Relaxed point defects in SrSc2O4 (Pnma)

Each is one defect in a periodic cell, named by the atoms that it adds and removes. Nearby atoms may have rearranged, and its site needn't be the most stable one. Unless it was free, the lattice is the bulk crystal's, which may come from another functional.

One O vacancy (O47Sc24Sr12, charge +2), loosely relaxed in r2SCAN:
83
Lattice="0 -9.5578 0 -9.6962 0 0 0 0 -11.2944" pbc="T T T"
O -8.568 -7.163 -11.107
O -8.572 -3.982 -11.087
O -8.568 -0.801 -11.106
O -5.559 -7.165 -10.447
O -5.566 -3.982 -10.448
O -5.559 -0.799 -10.447
Sc -0.778 -7.146 -10.136
Sc -0.765 -3.981 -10.079
Sc -0.779 -0.817 -10.137
Sc -4.136 -8.76 -10.031
Sc -4.166 -5.571 -10.041
Sc -4.165 -2.393 -10.041
Sr -7.266 -8.761 -9.657
Sr -7.319 -5.573 -9.573
Sr -7.319 -2.392 -9.573
O -2.816 -7.169 -9.473
O -2.82 -3.983 -9.465
O -2.817 -0.795 -9.474
O -0.193 -8.76 -8.895
O -0.218 -5.596 -8.823
O -0.217 -2.365 -8.824
O -5.034 -8.762 -8.075
O -5.045 -5.58 -8.084
O -5.045 -2.386 -8.084
O -7.668 -7.165 -7.51
O -7.669 -0.799 -7.51
Sr -2.465 -5.581 -7.376
O -7.683 -3.983 -7.448
Sr -2.466 -2.384 -7.379
Sr -2.475 -8.761 -7.331
Sc -9.004 -8.761 -7.15
Sc -5.618 -7.167 -6.86
Sc -8.981 -5.575 -6.878
Sc -5.606 -3.983 -6.858
Sc -8.981 -2.393 -6.878
Sc -5.618 -0.798 -6.86
O -0.71 -3.982 -6.479
O -0.585 -7.297 -6.359
O -0.583 -0.668 -6.36
O -3.71 -7.176 -5.86
O -3.72 -3.982 -5.878
O -3.709 -0.789 -5.86
O -6.087 -8.761 -5.385
O -5.997 -5.582 -5.416
O -5.996 -2.382 -5.415
O -8.99 -5.578 -4.795
O -8.994 -2.389 -4.795
Sc -4.121 -5.562 -4.452
Sc -4.12 -2.401 -4.451
Sc -4.109 -8.761 -4.437
Sc -0.654 -3.986 -4.406
Sc -0.826 -7.031 -4.341
Sc -0.823 -0.925 -4.343
Sr -7.174 -7.116 -3.866
Sr -7.225 -3.982 -3.92
Sr -7.176 -0.848 -3.867
O -1.987 -8.76 -3.847
O -2.044 -5.543 -3.817
O -2.038 -2.419 -3.819
O -4.653 -7.165 -3.196
O -4.665 -3.981 -3.201
O -4.653 -0.797 -3.196
O -9.446 -7.225 -2.567
O -9.447 -0.742 -2.565
O -9.494 -3.982 -2.453
O -6.862 -8.761 -1.812
O -6.868 -5.577 -1.822
O -6.868 -2.386 -1.822
Sr -2.42 -7.174 -1.694
Sr -2.391 -3.982 -1.718
Sr -2.421 -0.788 -1.693
Sc -8.927 -8.761 -1.21
Sc -5.533 -7.167 -1.217
Sc -8.924 -5.568 -1.206
Sc -5.534 -3.982 -1.234
Sc -8.923 -2.396 -1.206
Sc -5.532 -0.797 -1.217
O -4.131 -8.76 -0.823
O -4.134 -5.575 -0.829
O -4.134 -2.389 -0.829
O -1.134 -8.76 -0.255
O -1.129 -5.581 -0.241
O -1.129 -2.383 -0.242

One O vacancy (O47Sc24Sr12, charge +1, atomic moments summing to 0.4 μB), relaxed in r2SCAN:
83
Lattice="0 -9.5578 0 -9.6962 0 0 0 0 -11.2944" pbc="T T T"
O -8.565 -7.166 -11.084
O -8.567 -3.982 -11.075
O -8.565 -0.798 -11.084
O -5.567 -7.166 -10.456
O -5.571 -3.982 -10.455
O -5.567 -0.798 -10.456
Sc -0.769 -7.156 -10.112
Sc -0.764 -3.981 -10.086
Sc -0.769 -0.807 -10.112
Sc -4.152 -8.761 -10.042
Sc -4.168 -5.572 -10.046
Sc -4.168 -2.391 -10.047
Sr -7.294 -8.761 -9.605
Sr -7.321 -5.575 -9.563
Sr -7.321 -2.389 -9.563
O -2.826 -7.169 -9.481
O -2.827 -3.982 -9.476
O -2.826 -0.795 -9.481
O -0.199 -8.76 -8.857
O -0.212 -5.584 -8.834
O -0.212 -2.378 -8.833
O -5.046 -8.762 -8.086
O -5.051 -5.578 -8.089
O -5.051 -2.388 -8.089
O -7.677 -7.17 -7.476
O -7.682 -3.982 -7.451
O -7.677 -0.794 -7.475
Sr -2.476 -8.761 -7.361
Sr -2.467 -5.579 -7.381
Sr -2.467 -2.385 -7.382
Sc -9.017 -8.761 -7.022
Sc -5.613 -7.168 -6.852
Sc -8.999 -5.574 -6.886
Sc -5.609 -3.982 -6.853
Sc -9 -2.39 -6.886
Sc -5.613 -0.796 -6.852
O -0.716 -3.982 -6.479
O -0.668 -7.223 -6.428
O -0.666 -0.739 -6.427
O -3.71 -7.17 -5.87
O -3.717 -3.982 -5.878
O -3.71 -0.795 -5.87
O -6.019 -8.761 -5.4
O -5.992 -5.579 -5.415
O -5.992 -2.385 -5.415
O -8.98 -5.577 -4.804
O -8.98 -2.388 -4.804
Sc -4.106 -5.57 -4.451
Sc -4.106 -2.393 -4.451
Sc -4.093 -8.76 -4.444
Sc -0.76 -7.086 -4.373
Sc -0.662 -3.982 -4.403
Sc -0.76 -0.878 -4.372
Sr -7.2 -7.143 -3.889
Sr -7.221 -3.982 -3.909
Sr -7.2 -0.821 -3.89
O -1.987 -8.761 -3.849
O -2.025 -5.562 -3.833
O -2.025 -2.402 -3.832
O -4.642 -7.167 -3.198
O -4.649 -3.981 -3.201
O -4.642 -0.794 -3.198
O -9.47 -7.191 -2.504
O -9.493 -3.983 -2.451
O -9.47 -0.775 -2.503
O -6.864 -8.761 -1.814
O -6.866 -5.577 -1.815
O -6.866 -2.387 -1.816
Sr -2.393 -7.172 -1.714
Sr -2.381 -3.982 -1.725
Sr -2.394 -0.792 -1.714
Sc -8.932 -8.761 -1.208
Sc -5.529 -7.167 -1.235
Sc -8.929 -5.573 -1.205
Sc -5.529 -3.982 -1.241
Sc -8.929 -2.392 -1.205
Sc -5.529 -0.797 -1.235
O -4.126 -8.76 -0.831
O -4.127 -5.574 -0.833
O -4.128 -2.389 -0.834
O -1.133 -8.761 -0.238
O -1.131 -5.58 -0.233
O -1.132 -2.385 -0.232

One Sr vacancy (O48Sc24Sr11, charge -2), loosely relaxed in r2SCAN:
83
Lattice="0 -9.5578 0 -9.6962 0 0 0 0 -11.2944" pbc="T T T"
O -8.611 -7.12 -11.122
O -8.554 -3.98 -11.063
O -8.61 -0.84 -11.123
O -5.528 -7.116 -10.491
O -5.575 -3.979 -10.456
O -5.526 -0.844 -10.491
Sc -0.762 -7.183 -10.096
Sc -4.159 -5.575 -10.069
Sc -0.735 -3.98 -10.102
Sc -4.157 -2.385 -10.068
Sc -0.761 -0.779 -10.096
Sc -4.354 -8.757 -10.006
Sr -7.326 -5.762 -9.551
Sr -7.327 -2.199 -9.551
O -2.845 -7.156 -9.494
O -2.819 -3.981 -9.471
O -2.844 -0.803 -9.495
O -0.322 -8.758 -8.816
O -0.207 -5.582 -8.848
O -0.206 -2.376 -8.848
O -5.056 -5.583 -8.088
O -5.056 -2.379 -8.089
O -4.97 -8.76 -8.019
Sr -2.465 -8.758 -7.402
Sr -2.48 -5.577 -7.392
O -7.689 -3.981 -7.432
Sr -2.48 -2.383 -7.394
O -7.688 -7.112 -7.324
O -7.689 -0.846 -7.325
Sc -8.957 -8.758 -7.011
Sc -5.624 -7.177 -6.854
Sc -9.031 -5.57 -6.88
Sc -5.632 -3.98 -6.862
Sc -9.028 -2.392 -6.882
Sc -5.624 -0.784 -6.853
O -0.739 -7.146 -6.487
O -0.751 -3.979 -6.478
O -0.737 -0.811 -6.488
O -3.714 -7.16 -5.869
O -3.716 -3.98 -5.886
O -3.713 -0.801 -5.87
O -5.97 -8.759 -5.399
O -5.97 -5.565 -5.402
O -5.97 -2.395 -5.402
O -8.976 -8.759 -4.859
O -8.979 -5.561 -4.802
O -8.979 -2.399 -4.803
Sc -4.077 -8.759 -4.453
Sc -4.082 -5.573 -4.453
Sc -4.083 -2.386 -4.453
Sc -0.669 -7.179 -4.419
Sc -0.692 -3.981 -4.4
Sc -0.669 -0.78 -4.419
Sr -7.239 -7.17 -3.939
Sr -7.22 -3.98 -3.916
Sr -7.237 -0.789 -3.937
O -2.013 -8.758 -3.835
O -2.016 -5.576 -3.827
O -2.016 -2.383 -3.83
O -4.627 -7.166 -3.2
O -4.64 -3.979 -3.204
O -4.627 -0.793 -3.2
O -9.483 -7.177 -2.465
O -9.507 -3.981 -2.462
O -9.482 -0.785 -2.466
O -6.843 -8.758 -1.867
O -6.861 -5.573 -1.837
O -6.861 -2.388 -1.836
Sr -2.366 -7.174 -1.719
Sr -2.381 -3.978 -1.737
Sr -2.366 -0.785 -1.722
Sc -5.529 -7.173 -1.241
Sc -8.938 -5.58 -1.201
Sc -5.542 -3.981 -1.226
Sc -8.938 -2.38 -1.202
Sc -5.528 -0.788 -1.242
Sc -8.856 -8.759 -1.105
O -4.115 -5.557 -0.861
O -4.116 -2.401 -0.86
O -4.14 -8.759 -0.843
O -1.121 -8.759 -0.232
O -1.154 -5.557 -0.239
O -1.154 -2.401 -0.24

One Sc vacancy (O48Sc23Sr12, charge -3), relaxed in r2SCAN:
83
Lattice="0 -9.5578 0 -9.6962 0 0 0 0 -11.2944" pbc="T T T"
O -8.576 -7.173 -11.053
O -8.576 -3.983 -11.066
O -8.576 -0.793 -11.053
O -5.591 -7.156 -10.452
O -5.567 -3.984 -10.474
O -5.591 -0.811 -10.452
Sc -0.803 -7.178 -10.132
Sc -4.168 -5.586 -10.057
Sc -0.767 -3.983 -10.105
Sc -4.168 -2.381 -10.057
Sc -0.804 -0.788 -10.132
Sc -4.252 -8.761 -9.987
Sr -7.318 -5.575 -9.576
Sr -7.317 -2.393 -9.577
O -2.865 -7.163 -9.503
O -2.833 -3.983 -9.533
O -2.865 -0.803 -9.503
Sr -7.593 -8.762 -9.165
O -0.352 -8.761 -8.986
O -0.237 -5.578 -8.882
O -0.236 -2.386 -8.882
O -5.115 -8.763 -8.092
O -4.997 -5.546 -8.097
O -4.997 -2.423 -8.097
O -7.53 -6.933 -7.534
O -7.668 -3.983 -7.479
O -7.531 -1.035 -7.535
Sr -2.489 -5.556 -7.388
Sr -2.487 -2.411 -7.388
Sr -2.144 -8.764 -7.305
Sc -5.612 -7.154 -6.861
Sc -9.019 -5.662 -6.902
Sc -5.652 -3.984 -6.852
Sc -9.019 -2.306 -6.901
Sc -5.613 -0.814 -6.861
O -0.717 -3.984 -6.485
O -0.837 -6.97 -6.415
O -0.837 -0.998 -6.415
O -3.704 -7.163 -5.868
O -3.704 -3.984 -5.857
O -3.704 -0.805 -5.867
O -5.961 -8.762 -5.419
O -5.955 -5.562 -5.398
O -5.955 -2.405 -5.398
O -8.925 -5.569 -4.793
O -8.924 -2.401 -4.793
O -9.005 -8.763 -4.61
Sc -4.068 -8.762 -4.493
Sc -4.06 -5.58 -4.454
Sc -4.059 -2.386 -4.454
Sc -0.619 -7.206 -4.443
Sc -0.669 -3.985 -4.44
Sc -0.618 -0.763 -4.444
Sr -7.227 -7.187 -3.95
Sr -7.227 -0.78 -3.951
O -2.027 -8.763 -3.853
Sr -7.218 -3.984 -3.916
O -2.014 -5.556 -3.797
O -2.014 -2.411 -3.797
O -4.633 -7.173 -3.194
O -4.635 -3.983 -3.187
O -4.633 -0.792 -3.194
O -9.494 -7.142 -2.4
O -9.467 -3.984 -2.449
O -9.494 -0.826 -2.4
O -6.857 -8.763 -1.843
Sr -2.377 -7.171 -1.775
O -6.855 -5.574 -1.807
Sr -2.367 -3.983 -1.755
O -6.855 -2.393 -1.807
Sr -2.376 -0.795 -1.775
Sc -5.516 -3.984 -1.251
Sc -8.918 -8.762 -1.181
Sc -5.537 -7.183 -1.23
Sc -8.938 -5.582 -1.201
Sc -8.937 -2.385 -1.201
Sc -5.537 -0.785 -1.23
O -4.149 -8.762 -0.818
O -4.126 -5.584 -0.847
O -4.125 -2.382 -0.848
O -1.157 -8.762 -0.316
O -1.153 -5.565 -0.268
O -1.152 -2.401 -0.268

One Sc vacancy (O48Sc23Sr12, charge -2, atomic moments summing to 0.8 μB), relaxed in r2SCAN:
83
Lattice="0 -9.5578 0 -9.6962 0 0 0 0 -11.2944" pbc="T T T"
O -8.572 -7.172 -11.076
O -8.57 -3.983 -11.095
O -8.571 -0.794 -11.076
O -5.571 -3.983 -10.472
O -5.594 -7.157 -10.445
O -5.594 -0.81 -10.445
Sc -0.803 -7.177 -10.132
Sc -4.171 -5.583 -10.051
Sc -0.761 -3.983 -10.109
Sc -4.171 -2.383 -10.051
Sc -0.803 -0.788 -10.132
Sc -4.256 -8.762 -9.984
Sr -7.316 -5.575 -9.575
Sr -7.317 -2.392 -9.575
O -2.861 -7.163 -9.508
O -2.823 -3.983 -9.539
O -2.861 -0.803 -9.508
Sr -7.583 -8.763 -9.149
O -0.346 -8.761 -8.993
O -0.228 -5.578 -8.882
O -0.228 -2.386 -8.881
O -5.096 -8.763 -8.078
O -4.99 -5.546 -8.088
O -4.99 -2.422 -8.089
O -7.528 -6.934 -7.519
O -7.671 -3.984 -7.465
O -7.527 -1.033 -7.519
Sr -2.479 -5.56 -7.396
Sr -2.478 -2.407 -7.396
Sr -2.169 -8.763 -7.33
Sc -5.604 -7.152 -6.862
Sc -9.005 -5.657 -6.905
Sc -5.641 -3.984 -6.854
Sc -9.004 -2.311 -6.904
Sc -5.604 -0.816 -6.862
O -0.717 -3.983 -6.483
O -0.815 -7.006 -6.398
O -0.812 -0.96 -6.397
O -3.694 -7.164 -5.858
O -3.7 -3.984 -5.857
O -3.693 -0.804 -5.858
O -5.979 -8.762 -5.408
O -5.956 -5.561 -5.391
O -5.956 -2.406 -5.391
O -8.94 -5.574 -4.79
O -8.94 -2.396 -4.789
O -9.024 -8.763 -4.607
Sc -4.076 -8.762 -4.481
Sc -4.074 -5.575 -4.452
Sc -4.074 -2.391 -4.452
Sc -0.724 -7.117 -4.433
Sc -0.653 -3.985 -4.443
Sc -0.723 -0.853 -4.43
Sr -7.197 -7.161 -3.93
Sr -7.218 -3.984 -3.912
Sr -7.197 -0.806 -3.929
O -2.026 -8.763 -3.844
O -2.014 -5.554 -3.8
O -2.014 -2.414 -3.8
O -4.637 -7.168 -3.192
O -4.638 -3.983 -3.188
O -4.637 -0.797 -3.192
O -9.463 -7.184 -2.473
O -9.469 -3.985 -2.46
O -9.464 -0.785 -2.471
O -6.851 -8.762 -1.848
Sr -2.396 -7.179 -1.754
O -6.859 -5.577 -1.815
Sr -2.372 -3.983 -1.756
O -6.859 -2.39 -1.815
Sr -2.396 -0.788 -1.754
Sc -8.9 -8.763 -1.172
Sc -5.541 -7.182 -1.22
Sc -8.936 -5.581 -1.217
Sc -5.52 -3.983 -1.249
Sc -8.936 -2.386 -1.217
Sc -5.541 -0.785 -1.22
O -4.153 -8.762 -0.812
O -4.131 -5.582 -0.842
O -4.131 -2.384 -0.842
O -1.147 -8.762 -0.318
O -1.143 -5.571 -0.285
O -1.142 -2.396 -0.285

One interstitial O atom (O49Sc24Sr12, charge -2), loosely relaxed in r2SCAN:
85
Lattice="0 -9.5578 0 -9.6962 0 0 0 0 -11.2944" pbc="T T T"
O -8.545 -7.145 -11.06
O -8.545 -4.005 -11.061
O -8.567 -0.797 -11.108
O -5.596 -7.135 -10.465
O -5.595 -4.017 -10.466
O -5.652 -0.797 -10.463
O -2.74 -0.797 -10.53
Sc -0.775 -0.797 -10.181
Sc -0.784 -7.172 -10.105
Sc -0.784 -3.979 -10.105
Sc -4.141 -8.872 -9.971
Sc -4.216 -5.575 -10.041
Sc -4.141 -2.28 -9.971
Sr -7.345 -8.746 -9.572
Sr -7.345 -2.407 -9.573
O -2.837 -7.189 -9.453
Sr -7.325 -5.576 -9.533
O -2.837 -3.963 -9.454
O -0.257 -8.777 -8.849
O -0.235 -5.575 -8.846
O -0.257 -2.373 -8.849
O -3.702 -0.798 -8.434
O -5.327 -8.571 -8.141
O -5.078 -5.576 -8.067
O -5.328 -2.582 -8.142
O -7.695 -0.798 -7.463
O -7.743 -7.145 -7.429
Sr -2.515 -5.576 -7.39
O -7.743 -4.006 -7.429
Sr -2.449 -8.728 -7.268
Sr -2.447 -2.425 -7.269
Sc -5.393 -0.797 -7.067
Sc -9.001 -8.774 -6.893
Sc -9.059 -5.576 -6.877
Sc -9.001 -2.377 -6.892
Sc -5.675 -7.155 -6.802
Sc -5.675 -3.997 -6.802
O -0.731 -7.154 -6.459
O -0.73 -3.997 -6.46
O -0.717 -0.796 -6.455
O -3.73 -7.155 -5.859
O -3.73 -3.997 -5.859
O -3.696 -0.797 -5.762
O -5.964 -8.747 -5.407
O -6.013 -5.576 -5.352
O -5.963 -2.404 -5.409
O -8.97 -8.759 -4.812
O -8.973 -5.576 -4.798
O -8.97 -2.393 -4.812
Sc -4.115 -8.765 -4.421
Sc -0.673 -7.164 -4.391
Sc -4.091 -5.576 -4.436
Sc -0.673 -3.987 -4.392
Sc -4.115 -2.386 -4.422
Sc -0.697 -0.797 -4.37
Sr -7.191 -0.797 -4.008
Sr -7.224 -7.171 -3.888
Sr -7.224 -3.98 -3.889
O -2.01 -8.745 -3.829
O -2.011 -5.575 -3.816
O -2.01 -2.407 -3.83
O -4.643 -7.155 -3.19
O -4.642 -3.996 -3.19
O -4.669 -0.796 -3.177
O -9.467 -7.155 -2.465
O -9.467 -3.999 -2.465
O -9.487 -0.798 -2.466
O -6.868 -8.758 -1.841
O -6.88 -5.576 -1.831
O -6.867 -2.395 -1.841
Sr -2.394 -7.17 -1.728
Sr -2.395 -3.981 -1.728
Sr -2.418 -0.797 -1.629
Sc -8.914 -8.754 -1.229
Sc -5.533 -7.174 -1.211
Sc -8.919 -5.576 -1.182
Sc -5.532 -3.978 -1.212
Sc -8.913 -2.399 -1.23
Sc -5.55 -0.798 -1.234
O -4.19 -8.725 -0.858
O -4.19 -2.427 -0.858
O -4.117 -5.576 -0.83
O -1.048 -8.661 -0.302
O -1.047 -2.49 -0.303
O -1.145 -5.576 -0.235

One interstitial O atom (O49Sc24Sr12, charge -1, atomic moments summing to 0.9 μB), loosely relaxed in r2SCAN:
85
Lattice="0 -9.5578 0 -9.6962 0 0 0 0 -11.2944" pbc="T T T"
O -8.543 -7.153 -11.054
O -8.543 -3.998 -11.054
O -8.571 -0.797 -11.074
O -2.773 -0.797 -10.597
O -5.622 -0.798 -10.463
O -5.586 -7.158 -10.448
O -5.586 -3.994 -10.448
Sc -0.749 -0.796 -10.152
Sc -0.775 -7.171 -10.1
Sc -0.776 -3.98 -10.1
Sc -4.152 -8.82 -10.03
Sc -4.198 -5.576 -10.043
Sc -4.152 -2.332 -10.03
Sr -7.324 -8.754 -9.553
Sr -7.324 -2.398 -9.553
O -2.84 -7.181 -9.464
Sr -7.327 -5.576 -9.542
O -2.84 -3.971 -9.464
O -0.245 -8.778 -8.847
O -0.224 -5.575 -8.839
O -0.246 -2.372 -8.847
O -3.318 -0.798 -8.723
O -5.206 -8.698 -8.083
O -5.077 -5.576 -8.071
O -5.207 -2.454 -8.084
O -7.72 -7.164 -7.442
Sr -2.501 -5.575 -7.383
O -7.721 -3.988 -7.442
O -7.708 -0.797 -7.44
Sr -2.475 -8.707 -7.252
Sr -2.473 -2.445 -7.253
Sc -9.032 -8.766 -6.885
Sc -9.038 -5.576 -6.879
Sc -9.03 -2.385 -6.885
Sc -5.596 -0.797 -6.881
Sc -5.655 -7.166 -6.821
Sc -5.655 -3.986 -6.821
O -0.729 -7.152 -6.463
O -0.728 -4 -6.463
O -0.736 -0.797 -6.457
O -3.748 -7.152 -5.85
O -3.749 -3.999 -5.851
O -3.746 -0.797 -5.831
O -6.003 -8.763 -5.393
O -6.019 -5.576 -5.385
O -6.002 -2.388 -5.393
O -8.987 -8.76 -4.805
O -8.983 -5.576 -4.799
O -8.986 -2.393 -4.805
Sc -4.124 -8.761 -4.417
Sc -0.684 -7.163 -4.388
Sc -4.109 -5.575 -4.434
Sc -0.683 -3.988 -4.388
Sc -4.124 -2.39 -4.418
Sc -0.697 -0.797 -4.381
Sr -7.234 -7.167 -3.895
Sr -7.234 -3.984 -3.896
Sr -7.235 -0.797 -3.928
O -2.03 -8.753 -3.837
O -2.025 -5.575 -3.818
O -2.03 -2.399 -3.838
O -4.663 -7.159 -3.192
O -4.663 -3.991 -3.192
O -4.662 -0.796 -3.185
O -9.478 -7.157 -2.458
O -9.478 -3.997 -2.458
O -9.494 -0.798 -2.454
O -6.873 -8.764 -1.829
O -6.885 -5.576 -1.821
O -6.873 -2.388 -1.829
Sr -2.396 -7.166 -1.722
Sr -2.396 -3.985 -1.722
Sr -2.401 -0.797 -1.69
Sc -8.922 -8.749 -1.213
Sc -5.547 -7.173 -1.219
Sc -8.927 -5.576 -1.181
Sc -5.546 -3.98 -1.219
Sc -8.922 -2.404 -1.212
Sc -5.541 -0.798 -1.238
O -4.185 -8.718 -0.875
O -4.185 -2.433 -0.875
O -4.135 -5.576 -0.826
O -1.06 -8.676 -0.286
O -1.06 -2.475 -0.287
O -1.142 -5.576 -0.226

One interstitial Sr atom (O48Sc24Sr13, charge +2), loosely relaxed in r2SCAN:
85
Lattice="0 -9.5578 0 -9.6962 0 0 0 0 -11.2944" pbc="T T T"
O -8.524 -7.169 -11.068
O -8.574 -3.972 -11.075
O -8.574 -0.81 -11.079
O -5.549 -7.17 -10.458
O -5.532 -4.036 -10.458
O -5.535 -0.75 -10.456
Sc -0.745 -7.169 -10.085
Sc -0.739 -3.987 -10.085
Sc -0.74 -0.793 -10.087
Sc -4.146 -8.756 -10.022
Sc -4.145 -5.586 -10.02
Sc -4.124 -2.392 -10.047
Sr -7.299 -8.756 -9.563
Sr -7.298 -5.584 -9.562
O -2.805 -7.17 -9.47
O -2.818 -3.975 -9.506
O -2.818 -0.807 -9.507
Sr -7.389 -2.388 -8.883
O -0.168 -8.782 -8.846
O -0.168 -5.555 -8.845
O -0.205 -2.389 -8.812
O -5.029 -8.772 -8.098
O -5.028 -5.57 -8.097
O -5.044 -2.392 -8.083
O -7.666 -7.17 -7.455
Sr -2.439 -8.755 -7.393
Sr -2.438 -5.583 -7.392
Sr -2.487 -2.391 -7.421
O -7.675 -3.996 -7.244
O -7.675 -0.784 -7.24
Sc -9.008 -8.742 -6.876
Sc -5.595 -7.17 -6.857
Sc -9.006 -5.596 -6.876
Sc -5.528 -4.015 -6.78
Sc -5.527 -0.767 -6.78
Sc -9.164 -2.39 -6.719
O -0.715 -7.168 -6.489
O -0.754 -3.982 -6.467
O -0.756 -0.798 -6.467
O -3.676 -7.169 -5.896
O -3.654 -3.986 -5.874
O -3.653 -0.795 -5.874
O -5.927 -8.736 -5.424
O -5.927 -5.602 -5.424
O -5.908 -2.391 -5.408
O -8.997 -8.75 -4.811
O -8.996 -5.588 -4.811
O -9.051 -2.39 -4.727
Sc -4.036 -8.716 -4.475
Sc -4.035 -5.621 -4.475
Sc -4.031 -2.39 -4.466
Sc -0.658 -7.169 -4.406
Sc -0.754 -4.026 -4.406
Sc -0.757 -0.755 -4.407
Sr -7.252 -4.006 -4.032
Sr -7.254 -0.773 -4.038
Sr -7.204 -7.168 -3.925
O -2.016 -8.735 -3.824
O -2.016 -5.602 -3.825
O -2.01 -2.39 -3.765
O -4.631 -7.168 -3.191
O -4.545 -4.014 -3.246
O -4.545 -0.766 -3.246
O -9.591 -4.069 -2.466
O -9.596 -0.71 -2.466
O -9.454 -7.168 -2.435
O -7.018 -2.384 -2.267
O -6.822 -8.767 -1.821
O -6.821 -5.566 -1.818
Sr -2.328 -7.17 -1.739
Sr -2.349 -4.014 -1.721
Sr -2.354 -0.767 -1.721
Sc -9.213 -2.388 -1.485
Sc -5.324 -4.184 -1.44
Sc -5.332 -0.602 -1.444
Sc -8.922 -8.739 -1.186
Sc -5.54 -7.17 -1.225
Sc -8.922 -5.597 -1.185
O -4.08 -8.724 -0.855
O -4.075 -5.618 -0.853
O -4.244 -2.391 -0.874
O -1.172 -2.39 -0.28
O -1.106 -8.754 -0.212
O -1.105 -5.585 -0.213
Sr -6.891 -2.395 -0.116

One interstitial Sr atom (O48Sc24Sr13, charge +1, atomic moments summing to 0.8 μB), loosely relaxed in r2SCAN:
85
Lattice="0 -9.5578 0 -9.6962 0 0 0 0 -11.2944" pbc="T T T"
O -8.529 -7.169 -11.07
O -8.587 -3.978 -11.09
O -8.586 -0.801 -11.087
O -5.561 -7.17 -10.454
O -5.546 -4.056 -10.466
O -5.547 -0.726 -10.464
Sc -0.752 -7.168 -10.088
Sc -0.746 -3.985 -10.089
Sc -4.138 -2.39 -10.052
Sc -0.745 -0.795 -10.088
Sc -4.146 -8.758 -10.028
Sc -4.146 -5.581 -10.026
Sr -7.299 -8.757 -9.566
Sr -7.299 -5.583 -9.567
O -2.798 -7.168 -9.457
O -2.808 -3.982 -9.486
O -2.808 -0.801 -9.487
Sr -7.344 -2.39 -8.877
O -0.166 -8.779 -8.842
O -0.165 -5.558 -8.842
O -0.187 -2.389 -8.813
O -5.031 -8.77 -8.09
O -5.031 -5.57 -8.091
O -5.039 -2.392 -8.071
O -7.664 -7.171 -7.457
Sr -2.439 -8.756 -7.401
Sr -2.437 -5.583 -7.401
Sr -2.485 -2.391 -7.427
O -7.673 -3.998 -7.241
O -7.673 -0.782 -7.24
Sc -9.008 -8.743 -6.876
Sc -5.599 -7.17 -6.854
Sc -9.006 -5.596 -6.876
Sc -5.529 -4.02 -6.773
Sc -5.529 -0.762 -6.773
Sc -9.162 -2.39 -6.736
O -0.72 -7.168 -6.49
O -0.758 -3.986 -6.473
O -0.759 -0.794 -6.472
O -3.677 -7.17 -5.898
O -3.657 -3.989 -5.875
O -3.657 -0.793 -5.875
O -5.928 -8.736 -5.418
O -5.928 -5.603 -5.417
O -5.91 -2.391 -5.404
O -8.993 -8.749 -4.813
O -8.992 -5.589 -4.812
O -9.041 -2.391 -4.737
Sc -4.033 -8.716 -4.474
Sc -4.032 -5.621 -4.475
Sc -4.035 -2.39 -4.461
Sc -0.657 -7.169 -4.408
Sc -0.748 -4.019 -4.411
Sc -0.751 -0.76 -4.41
Sr -7.254 -4.004 -4.026
Sr -7.258 -0.775 -4.028
Sr -7.205 -7.169 -3.914
O -2.014 -8.738 -3.831
O -2.013 -5.601 -3.831
O -2.014 -2.39 -3.782
O -4.627 -7.168 -3.194
O -4.541 -4.02 -3.244
O -4.541 -0.761 -3.245
O -9.597 -4.072 -2.475
O -9.595 -0.71 -2.475
O -9.463 -7.169 -2.443
O -6.993 -2.388 -2.269
O -6.833 -8.764 -1.833
O -6.83 -5.569 -1.831
Sr -2.331 -7.17 -1.739
Sr -2.352 -4.008 -1.724
Sr -2.357 -0.777 -1.72
Sc -9.203 -2.391 -1.459
Sc -5.332 -4.184 -1.427
Sc -5.337 -0.597 -1.432
Sc -8.925 -8.744 -1.187
Sc -5.534 -7.169 -1.22
Sc -8.924 -5.594 -1.186
O -4.06 -8.722 -0.855
O -4.058 -5.618 -0.855
O -4.241 -2.389 -0.874
O -1.182 -2.391 -0.261
O -1.111 -8.753 -0.213
O -1.11 -5.589 -0.215
Sr -6.897 -2.39 -0.11
